Relaxed structures: C2/m SrBi2O4(100) on P42/mnm GeO2(100)

1 cell of SrBi2O4(100) on 2 of GeO2(100), with [010] along [010]; the film is strained by +1.4% and −4.7% in the plane and +1.3% along its normal. The learned potential PET-MAD placed the film on the substrate, for up to three pairs of terminations. DFT then relaxed up to 6 Å on each side of the interface, with the rest of the substrate held and the rest of the film rigid, and the same atoms of each slab alone.

The interface (8 Bi, 16 Ge, 48 O and 4 Sr atoms), relaxed in r2SCAN+rVV10:
76
Lattice="0 4.3996 0 -5.7505 0 0 0 0 50.4" pbc="T T F"
O -2.876 1.603 6.951
O -0.001 1.603 6.951
Ge -4.314 2.125 7.923
Ge -1.438 2.125 7.923
O -2.875 3.203 8.693
O 0 3.203 8.693
O -4.313 0.923 9.307
O -1.438 0.923 9.307
Ge -2.875 0.002 10.121
Ge 0 0.002 10.121
O -4.312 3.545 10.966
O -1.437 3.545 10.966
O -2.875 1.345 11.473
O 0 1.345 11.473
Ge -4.313 2.2 12.324
Ge -1.438 2.2 12.324
O -2.875 3.055 13.18
O 0 3.055 13.18
O -4.313 0.856 13.668
O -1.438 0.856 13.668
Ge -2.875 0 14.524
Ge 0 0 14.524
O -4.313 3.544 15.38
O -1.438 3.544 15.38
O -2.875 1.344 15.868
O 0 1.344 15.868
Ge -4.313 2.2 16.724
Ge -1.438 2.2 16.724
O -2.875 3.055 17.579
O 0 3.055 17.579
O -4.313 0.856 18.068
O -1.438 0.856 18.068
Ge -2.875 0 18.924
Ge 0 0 18.924
O -4.312 3.543 19.775
O -1.438 3.543 19.774
O -2.876 1.343 20.286
O 0 1.343 20.286
Ge -4.312 2.204 21.129
Ge -1.438 2.204 21.128
O -2.875 3.124 21.949
O 0 3.123 21.943
O -4.312 1.004 22.559
O -1.437 1.002 22.556
Ge -2.875 4.33 23.332
Ge 0.001 4.329 23.321
O -4.317 3.793 24.299
O -1.433 3.796 24.301
Bi -2.717 1.923 26.903
O -4.783 1.907 27.335
O -3.263 4.108 27.295
Bi -5.422 4.106 27.447
O -1.928 1.922 28.774
O -5.306 4.116 29.46
Sr -2.889 4.121 29.985
Sr -0.202 1.922 30.6
O -3.543 1.918 31.196
O -1.124 4.131 31.763
Bi -3.468 1.907 33.212
O -5.612 1.922 33.402
O -4.111 4.113 33.385
Bi -0.466 4.13 33.69
Bi -3.229 4.12 36.606
O -3.837 1.919 36.894
O -5.334 4.131 36.913
Bi -0.229 1.946 37.08
O -2.574 4.118 38.532
O -0.144 1.939 39.099
Sr -3.487 1.928 39.693
Sr -0.809 4.131 40.292
O -4.15 4.13 40.862
O -1.752 1.93 41.477
Bi -4.053 4.133 42.876
O -4.696 1.931 42.986
O -0.448 4.131 43.058
Bi -1.032 1.931 43.372

The strained slab of C2/m SrBi2O4(100) alone (8 Bi, 16 O and 4 Sr atoms), relaxed in r2SCAN+rVV10:
28
Lattice="0 4.3996 0 -5.7505 0 0 0 0 30.24" pbc="T T F"
Bi -2.692 1.953 6.883
O -3.261 4.153 7.22
O -4.765 1.954 7.305
Bi -5.411 4.154 7.414
O -1.931 1.953 8.76
O -5.301 4.154 9.42
Sr -2.888 4.152 9.968
Sr -0.205 1.956 10.579
O -3.549 1.949 11.168
O -1.127 4.163 11.735
Bi -3.471 1.939 13.185
O -5.615 1.954 13.374
O -4.114 4.145 13.357
Bi -0.469 4.162 13.662
Bi -3.232 4.152 16.578
O -3.84 1.951 16.866
O -5.338 4.163 16.886
Bi -0.232 1.978 17.052
O -2.577 4.15 18.504
O -0.147 1.971 19.071
Sr -3.49 1.959 19.665
Sr -0.812 4.163 20.264
O -4.154 4.162 20.834
O -1.755 1.962 21.45
Bi -4.056 4.165 22.848
O -4.699 1.963 22.958
O -0.451 4.163 23.031
Bi -1.036 1.963 23.344
